Relaxed structures from a DFT study of Ru(cyclo[CCHCHCHCH]) adsorbed on Ru(0001) precovered with 3.9 CN per nm²

They can include metastable forms and reference structures, such as a clean host or a free molecule. Learned potentials proposed many of the starting structures, and made any amorphous part.

A slab (C9H4N4Ru65), relaxed in rev-vdW-DF2 with the first 32 atoms held:
82
Lattice="10.8425 0 0 -5.4212 9.3898 0 0 0 25" pbc="T T F"
Ru 0 1.565 6
Ru 2.711 1.565 6
Ru 5.421 1.565 6
Ru 8.132 1.565 6
Ru -1.355 3.912 6
Ru 1.355 3.912 6
Ru 4.066 3.912 6
Ru 6.777 3.912 6
Ru -2.711 6.26 6
Ru 0 6.26 6
Ru 2.711 6.26 6
Ru 5.421 6.26 6
Ru -4.066 8.607 6
Ru -1.355 8.607 6
Ru 1.355 8.607 6
Ru 4.066 8.607 6
Ru 1.355 0.783 8.138
Ru 4.066 0.783 8.138
Ru 6.777 0.783 8.138
Ru 9.487 0.783 8.138
Ru 0 3.13 8.138
Ru 2.711 3.13 8.138
Ru 5.421 3.13 8.138
Ru 8.132 3.13 8.138
Ru -1.355 5.477 8.138
Ru 1.355 5.477 8.138
Ru 4.066 5.477 8.138
Ru 6.777 5.477 8.138
Ru -2.711 7.825 8.138
Ru 0 7.825 8.138
Ru 2.711 7.825 8.138
Ru 5.421 7.825 8.138
Ru -2.711 6.263 10.244
Ru 2.713 6.251 10.244
Ru 0.024 1.558 10.268
Ru 2.716 1.558 10.26
Ru 5.435 1.557 10.289
Ru 8.125 1.569 10.251
Ru -1.348 3.919 10.26
Ru 1.364 3.902 10.27
Ru 4.062 3.905 10.273
Ru 6.762 3.911 10.27
Ru -0.006 6.258 10.265
Ru 5.428 6.263 10.274
Ru -4.062 8.611 10.266
Ru -1.347 8.621 10.267
Ru 1.357 8.624 10.282
Ru 4.058 8.612 10.268
Ru 1.385 0.789 12.324
Ru 4.043 0.808 12.336
Ru 9.539 0.803 12.323
Ru 0.002 3.124 12.314
Ru 5.403 3.128 12.328
Ru 8.117 3.155 12.322
Ru 6.778 5.44 12.348
Ru -1.363 5.456 12.339
Ru 1.347 5.478 12.305
Ru 4.051 5.469 12.318
Ru -0.037 7.819 12.346
Ru 2.732 7.761 12.347
Ru 2.701 3.154 12.43
Ru -2.705 7.889 12.355
Ru 5.414 7.869 12.356
Ru 6.742 0.762 12.608
C 8.077 1.618 13.79
C -2.698 6.549 13.799
C 1.204 8.605 13.871
N 9.153 2.007 14.262
N -2.712 5.418 14.289
C 2.585 3.879 14.386
C 4.155 7.333 14.396
N 5.198 7.944 14.481
Ru 2.599 6.153 14.555
H 0.361 4.08 14.844
N 1.233 7.759 14.765
H 4.753 4.191 14.993
C 1.396 4.292 15.119
C 3.696 4.35 15.209
C 1.775 4.981 16.311
C 3.196 5.006 16.384
H 1.09 5.436 17.023
H 3.795 5.445 17.177

A slab (C9H4N4Ru65), relaxed in rev-vdW-DF2 with the first 32 atoms held:
82
Lattice="10.8425 0 0 -5.4212 9.3898 0 0 0 25" pbc="T T F"
Ru 0 1.565 6
Ru 2.711 1.565 6
Ru 5.421 1.565 6
Ru 8.132 1.565 6
Ru -1.355 3.912 6
Ru 1.355 3.912 6
Ru 4.066 3.912 6
Ru 6.777 3.912 6
Ru -2.711 6.26 6
Ru 0 6.26 6
Ru 2.711 6.26 6
Ru 5.421 6.26 6
Ru -4.066 8.607 6
Ru -1.355 8.607 6
Ru 1.355 8.607 6
Ru 4.066 8.607 6
Ru 1.355 0.783 8.138
Ru 4.066 0.783 8.138
Ru 6.777 0.783 8.138
Ru 9.487 0.783 8.138
Ru 0 3.13 8.138
Ru 2.711 3.13 8.138
Ru 5.421 3.13 8.138
Ru 8.132 3.13 8.138
Ru -1.355 5.477 8.138
Ru 1.355 5.477 8.138
Ru 4.066 5.477 8.138
Ru 6.777 5.477 8.138
Ru -2.711 7.825 8.138
Ru 0 7.825 8.138
Ru 2.711 7.825 8.138
Ru 5.421 7.825 8.138
Ru -0.01 1.573 10.239
Ru 4.076 3.887 10.245
Ru 2.717 6.247 10.245
Ru 2.712 1.565 10.26
Ru 5.438 1.565 10.286
Ru 8.119 1.56 10.262
Ru -1.351 3.928 10.264
Ru 1.359 3.898 10.276
Ru 6.775 3.916 10.276
Ru -2.705 6.251 10.274
Ru 0.008 6.269 10.281
Ru 5.455 6.266 10.262
Ru -4.07 8.613 10.261
Ru -1.341 8.616 10.257
Ru 1.349 8.616 10.266
Ru 4.072 8.613 10.293
Ru 1.341 0.792 12.345
Ru 9.552 0.809 12.337
Ru -0.006 3.132 12.31
Ru 5.414 3.132 12.323
Ru 8.14 3.205 12.345
Ru 4.072 5.447 12.279
Ru -1.335 5.49 12.309
Ru 1.364 5.466 12.322
Ru -2.638 7.843 12.333
Ru 4.073 0.795 12.352
Ru 2.7 3.165 12.402
Ru 6.802 5.502 12.405
Ru -0.029 7.809 12.363
Ru 2.752 7.777 12.358
Ru 5.431 7.811 12.372
Ru 6.759 0.805 12.557
C 8.068 1.644 13.774
C 1.324 8.56 13.787
C 2.429 0.158 13.856
C 4.815 6.543 14.14
N 6.067 6.516 14.117
N 9.14 2.024 14.27
C 2.553 3.832 14.37
N -2.01 9.02 14.354
N 2.111 7.88 14.486
Ru 2.958 6.067 14.614
H 0.362 4.371 14.706
C 1.401 4.432 15.034
H 4.69 3.758 15.103
C 3.662 4.076 15.277
C 1.819 5.057 16.246
C 3.221 4.815 16.42
H 1.178 5.612 16.928
H 3.83 5.125 17.264

A slab (C9H4N4Ru65), relaxed in rev-vdW-DF2 with the first 32 atoms held:
82
Lattice="10.8425 0 0 -5.4212 9.3898 0 0 0 25" pbc="T T F"
Ru 0 1.565 6
Ru 2.711 1.565 6
Ru 5.421 1.565 6
Ru 8.132 1.565 6
Ru -1.355 3.912 6
Ru 1.355 3.912 6
Ru 4.066 3.912 6
Ru 6.777 3.912 6
Ru -2.711 6.26 6
Ru 0 6.26 6
Ru 2.711 6.26 6
Ru 5.421 6.26 6
Ru -4.066 8.607 6
Ru -1.355 8.607 6
Ru 1.355 8.607 6
Ru 4.066 8.607 6
Ru 1.355 0.783 8.138
Ru 4.066 0.783 8.138
Ru 6.777 0.783 8.138
Ru 9.487 0.783 8.138
Ru 0 3.13 8.138
Ru 2.711 3.13 8.138
Ru 5.421 3.13 8.138
Ru 8.132 3.13 8.138
Ru -1.355 5.477 8.138
Ru 1.355 5.477 8.138
Ru 4.066 5.477 8.138
Ru 6.777 5.477 8.138
Ru -2.711 7.825 8.138
Ru 0 7.825 8.138
Ru 2.711 7.825 8.138
Ru 5.421 7.825 8.138
Ru 5.415 1.555 10.245
Ru 0.004 1.563 10.258
Ru 2.701 1.561 10.261
Ru 8.12 1.571 10.278
Ru -1.363 3.914 10.257
Ru 1.364 3.917 10.271
Ru 4.076 3.914 10.279
Ru 6.782 3.916 10.258
Ru -2.693 6.27 10.257
Ru 0.004 6.258 10.259
Ru 2.7 6.258 10.289
Ru 5.434 6.261 10.272
Ru -4.06 8.593 10.254
Ru -1.349 8.583 10.255
Ru 1.353 8.599 10.287
Ru 4.075 8.613 10.254
Ru 4.069 0.755 12.287
Ru 6.736 0.825 12.341
Ru 0.012 3.148 12.323
Ru 1.353 5.5 12.328
Ru 4.052 5.487 12.322
Ru -2.722 7.794 12.312
Ru 2.726 7.794 12.346
Ru 5.457 7.819 12.35
Ru 1.365 0.794 12.37
Ru 9.493 0.796 12.352
Ru 5.405 3.106 12.37
Ru 8.139 3.124 12.368
Ru 2.709 3.188 12.351
Ru -1.334 5.526 12.357
Ru 6.762 5.493 12.4
Ru 0.012 7.88 12.432
C -1.516 3.798 13.806
C 4.133 8.838 13.79
C 2.298 1.662 13.852
C 6.061 4.48 13.983
N -0.543 4.424 14.244
N 4.079 7.695 14.264
C 0.02 8.723 14.351
Ru 4.952 1.565 14.641
N 2.986 2.361 14.605
N 5.61 3.503 14.56
H 7.584 0.008 14.748
C 6.539 0.012 15.036
H -2.138 8.585 15.014
C -1.127 8.943 15.215
C 6.064 0.599 16.253
C 4.678 0.285 16.389
H 6.667 1.171 16.955
H 4.026 0.567 17.211

A slab (C9H4N4Ru65), relaxed in rev-vdW-DF2 with the first 32 atoms held:
82
Lattice="10.8425 0 0 -5.4212 9.3898 0 0 0 25" pbc="T T F"
Ru 0 1.565 6
Ru 2.711 1.565 6
Ru 5.421 1.565 6
Ru 8.132 1.565 6
Ru -1.355 3.912 6
Ru 1.355 3.912 6
Ru 4.066 3.912 6
Ru 6.777 3.912 6
Ru -2.711 6.26 6
Ru 0 6.26 6
Ru 2.711 6.26 6
Ru 5.421 6.26 6
Ru -4.066 8.607 6
Ru -1.355 8.607 6
Ru 1.355 8.607 6
Ru 4.066 8.607 6
Ru 1.355 0.783 8.138
Ru 4.066 0.783 8.138
Ru 6.777 0.783 8.138
Ru 9.487 0.783 8.138
Ru 0 3.13 8.138
Ru 2.711 3.13 8.138
Ru 5.421 3.13 8.138
Ru 8.132 3.13 8.138
Ru -1.355 5.477 8.138
Ru 1.355 5.477 8.138
Ru 4.066 5.477 8.138
Ru 6.777 5.477 8.138
Ru -2.711 7.825 8.138
Ru 0 7.825 8.138
Ru 2.711 7.825 8.138
Ru 5.421 7.825 8.138
Ru 6.791 3.931 10.215
Ru 0.011 1.554 10.282
Ru 2.713 1.558 10.262
Ru 5.433 1.557 10.277
Ru 8.124 1.552 10.279
Ru -1.35 3.922 10.253
Ru 1.366 3.922 10.255
Ru 4.072 3.904 10.273
Ru -2.707 6.263 10.265
Ru 0.008 6.261 10.273
Ru 2.71 6.254 10.286
Ru 5.42 6.252 10.276
Ru -4.057 8.61 10.28
Ru -1.351 8.593 10.278
Ru 1.339 8.613 10.259
Ru 4.066 8.602 10.257
Ru -0.032 3.125 12.304
Ru 2.698 3.103 12.344
Ru 5.45 3.15 12.329
Ru 8.15 3.126 12.299
Ru 1.34 5.467 12.32
Ru 6.786 5.462 12.302
Ru -2.688 7.793 12.324
Ru -0.005 7.794 12.332
Ru 5.461 7.764 12.346
Ru 1.348 0.728 12.362
Ru 6.77 0.735 12.377
Ru 4.023 0.772 12.354
Ru 9.483 0.861 12.363
Ru -1.345 5.463 12.432
Ru 4.091 5.467 12.354
Ru 2.681 7.803 12.355
C 4.34 2.556 13.836
C 3.8 7.147 13.858
N 3.348 2.046 14.336
N 4.761 6.538 14.315
N 0.755 0.273 14.365
C -0.135 1.096 14.422
C -1.306 4.841 14.42
N 6.89 0.651 14.514
C 7.88 1.334 14.533
Ru -1.43 2.559 14.579
H 0.892 4.47 14.866
H 7.352 4.696 15.013
C -0.153 4.34 15.151
C -2.449 4.462 15.231
C -0.585 3.672 16.344
C -2.005 3.749 16.395
H 0.061 3.194 17.076
H 8.2 3.344 17.177
